Relaxed crystal structures

LiHgGaS3 (Cc), relaxed in HSE06:
{"group": "Cc", "cell": {"a": 11.905, "b": 6.878, "c": 6.418, "beta": 90.15}, "sites": [["Ga", "4a", 0, 0.1635, 0.5], ["Li", "4a", 0.3409, 0.1607, 0.5127], ["Hg", "4a", 0.6756, 0.1713, 0.5106], ["S", "4a", 0.9978, 0.1479, 0.8643], ["S", "4a", 0.3512, 0.1679, 0.8857], ["S", "4a", 0.6635, 0.189, 0.9089]]}

LiHgGaS3 (C2221), relaxed in HSE06:
{"group": "C222_1", "cell": {"a": 5.784, "b": 16.221, "c": 5.613}, "sites": [["Li", "4b", 0, 0.0778, 0.25], ["Ga", "4b", 0, 0.4229, 0.25], ["Hg", "4b", 0, 0.7434, 0.25], ["S", "4a", 0.2719, 0, 0], ["S", "8c", 0.2551, 0.1543, 0.5202]]}

LiAgCd2Ga2S6 (Pc), relaxed in HSE06:
{"group": "Pn", "cell": {"a": 11.992, "b": 6.966, "c": 6.462, "beta": 90.17}, "sites": [["Ga", "2a", 0, 0.909, 0.5], ["Ga", "2a", 0.4985, 0.4146, 0.5002], ["Li", "2a", 0.3397, 0.913, 0.5103], ["Ag", "2a", 0.8413, 0.4018, 0.5161], ["Cd", "2a", 0.6678, 0.9214, 0.5128], ["Cd", "2a", 0.17, 0.4118, 0.5119], ["S", "2a", 0.9979, 0.8933, 0.8625], ["S", "2a", 0.5043, 0.3968, 0.8621], ["S", "2a", 0.348, 0.9404, 0.8811], ["S", "2a", 0.8464, 0.4207, 0.9085], ["S", "2a", 0.6608, 0.94, 0.9062], ["S", "2a", 0.1565, 0.4304, 0.9047]]}

Li2HgZnGa2S6 (C2), relaxed in HSE06:
{"group": "C2", "cell": {"a": 5.668, "b": 16.003, "c": 5.523, "beta": 90.17}, "sites": [["Li", "2a", 0, 0.077, 0], ["Ga", "2b", 0, 0.5773, 0.5], ["Hg", "2b", 0, 0.2571, 0.5], ["Ga", "2a", 0, 0.7473, 0], ["Zn", "2a", 0, 0.4245, 0], ["Li", "2b", 0, 0.9171, 0.5], ["S", "4c", 0.2616, 0.0006, 0.7361], ["S", "4c", 0.2741, 0.1623, 0.2448], ["S", "4c", 0.2655, 0.3356, 0.7824]]}

NaLiHgZnGa2S6 (C2), relaxed in HSE06:
{"group": "C2", "cell": {"a": 5.804, "b": 16.277, "c": 5.609, "beta": 90.19}, "sites": [["Li", "2a", 0, 0.073, 0], ["Ga", "2b", 0, 0.5705, 0.5], ["Hg", "2b", 0, 0.2471, 0.5], ["Ga", "2a", 0, 0.7341, 0], ["Zn", "2a", 0, 0.4161, 0], ["Na", "2b", 0, 0.905, 0.5], ["S", "4c", 0.2766, -0.0017, 0.7503], ["S", "4c", 0.2768, 0.1544, 0.252], ["S", "4c", 0.2496, 0.3191, 0.8024]]}

NaAgMgZnGa2S6 (C2), relaxed in HSE06:
{"group": "C2", "cell": {"a": 5.861, "b": 16.254, "c": 5.569, "beta": 90.22}, "sites": [["Ag", "2a", 0, 0.073, 0], ["Ga", "2b", 0, 0.5726, 0.5], ["Mg", "2b", 0, 0.2413, 0.5], ["Ga", "2a", 0, 0.7393, 0], ["Zn", "2a", 0, 0.412, 0], ["Na", "2b", 0, 0.9048, 0.5], ["S", "4c", 0.2853, -0.0046, 0.7448], ["S", "4c", 0.2798, 0.1606, 0.2622], ["S", "4c", 0.2402, 0.3161, 0.7917]]}

NaAg2Mg2Ga3S8 (P2), relaxed in HSE06:
{"group": "P2", "cell": {"a": 5.741, "b": 10.898, "c": 5.749, "beta": 90.19}, "sites": [["Ag", "1a", 0, 0, 0], ["Ga", "1d", 0.5, 0.0087, 0.5], ["Ag", "1b", 0, 0.2521, 0.5], ["Ga", "1c", 0.5, 0.2469, 0], ["Mg", "1d", 0.5, 0.4926, 0.5], ["Ga", "1a", 0, 0.4966, 0], ["Na", "1c", 0.5, 0.7557, 0], ["Mg", "1b", 0, 0.7577, 0.5], ["S", "2e", 0.286, 0.1346, 0.2508], ["S", "2e", 0.2554, 0.3755, 0.7856], ["S", "2e", 0.217, 0.6078, 0.2558], ["S", "2e", 0.2569, 0.8915, 0.7098]]}

NaAg2MgZnGa3S8 (P2), relaxed in r2SCAN:
{"group": "P2", "cell": {"a": 5.716, "b": 10.599, "c": 5.769, "beta": 90.03}, "sites": [["Ag", "1a", 0, 0, 0], ["Ga", "1d", 0.5, 0.0045, 0.5], ["Ag", "1b", 0, 0.2531, 0.5], ["Ga", "1c", 0.5, 0.2486, 0], ["Mg", "1d", 0.5, 0.4997, 0.5], ["Ga", "1a", 0, 0.5037, 0], ["Na", "1c", 0.5, 0.7585, 0], ["Zn", "1b", 0, 0.7586, 0.5], ["S", "2e", 0.2864, 0.1328, 0.2504], ["S", "2e", 0.2551, 0.3789, 0.7856], ["S", "2e", 0.2123, 0.6162, 0.26], ["S", "2e", 0.2479, 0.8867, 0.7058]]}

NaAg2Mg2Ga3S8 (P2), relaxed in r2SCAN:
{"group": "P2", "cell": {"a": 5.826, "b": 10.662, "c": 5.731, "beta": 90.43}, "sites": [["Na", "1a", 0, 0, 0], ["Ga", "1d", 0.5, -0.0027, 0.5], ["Ag", "1b", 0, 0.2456, 0.5], ["Ga", "1c", 0.5, 0.2451, 0], ["Mg", "1d", 0.5, 0.4935, 0.5], ["Ga", "1a", 0, 0.494, 0], ["Ag", "1c", 0.5, 0.7471, 0], ["Mg", "1b", 0, 0.7495, 0.5], ["S", "2e", 0.2944, 0.1324, 0.258], ["S", "2e", 0.2533, 0.3727, 0.7836], ["S", "2e", 0.2232, 0.6081, 0.247], ["S", "2e", 0.2674, 0.8767, 0.7134]]}

NaAg2Mg2Ga3S8 (P2), relaxed in HSE06:
{"group": "P2", "cell": {"a": 5.831, "b": 10.725, "c": 5.738, "beta": 90.43}, "sites": [["Na", "1a", 0, 0, 0], ["Ga", "1d", 0.5, 0.9971, 0.5], ["Ag", "1b", 0, 0.246, 0.5], ["Ga", "1c", 0.5, 0.2452, 0], ["Mg", "1d", 0.5, 0.4933, 0.5], ["Ga", "1a", 0, 0.494, 0], ["Ag", "1c", 0.5, 0.7478, 0], ["Mg", "1b", 0, 0.7493, 0.5], ["S", "2e", 0.2952, 0.1324, 0.258], ["S", "2e", 0.254, 0.3732, 0.7843], ["S", "2e", 0.2227, 0.6074, 0.248], ["S", "2e", 0.2667, 0.8768, 0.7124]]}

NaAg2Mg2Ga3S8 (P-4), relaxed in HSE06:
{"group": "P-4", "cell": {"a": 5.837, "c": 10.485}, "sites": [["Na", "1a", 0, 0, 0], ["Ga", "1c", 0.5, 0.5, 0], ["Ag", "2g", 0, 0.5, 0.2512], ["Ga", "2g", 0, 0.5, 0.7524], ["Mg", "1b", 0, 0, 0.5], ["Mg", "1d", 0.5, 0.5, 0.5], ["S", "4h", 0.2942, 0.2539, 0.1261], ["S", "4h", 0.2698, 0.7772, 0.3738]]}

NaAg2Mg2Ga3S8 (P2), relaxed in HSE06:
{"group": "P2", "cell": {"a": 5.803, "b": 10.479, "c": 5.882, "beta": 89.95}, "sites": [["Ag", "1a", 0, 0, 0], ["Ga", "1d", 0.5, 0.0046, 0.5], ["Ag", "1b", 0, 0.2539, 0.5], ["Ga", "1c", 0.5, 0.247, 0], ["Mg", "1d", 0.5, 0.4986, 0.5], ["Mg", "1a", 0, 0.5001, 0], ["Na", "1c", 0.5, 0.7577, 0], ["Ga", "1b", 0, 0.7541, 0.5], ["S", "2e", 0.2878, 0.125, 0.2474], ["S", "2e", 0.2712, 0.3738, 0.7777], ["S", "2e", 0.2195, 0.6247, 0.2755], ["S", "2e", 0.2419, 0.8834, 0.7029]]}

NaAg2Mg2Ga3S8 (Pc), relaxed in HSE06:
{"group": "Pn", "cell": {"a": 8.216, "b": 13.482, "c": 6.495, "beta": 89.83}, "sites": [["Mg", "2a", 0, 0.0906, 0.5], ["Mg", "2a", 0.4967, 0.0864, 0.4992], ["Ga", "2a", 0.278, 0.3444, 0.4979], ["Ag", "2a", 0.7722, 0.3315, 0.4989], ["Ga", "2a", 0.0257, 0.5858, 0.4962], ["Ag", "2a", 0.518, 0.5845, 0.5048], ["Ga", "2a", 0.2437, 0.8385, 0.4982], ["Na", "2a", 0.7486, 0.826, 0.4942], ["S", "2a", 0.9709, 0.0852, 0.8749], ["S", "2a", 0.5234, 0.08, 0.875], ["S", "2a", 0.2921, 0.3586, 0.849], ["S", "2a", 0.7525, 0.3256, 0.8956], ["S", "2a", 1.0069, 0.5914, 0.8501], ["S", "2a", 0.5424, 0.5779, 0.8975], ["S", "2a", 0.248, 0.8463, 0.8502], ["S", "2a", 0.7505, 0.8192, 0.9144]]}
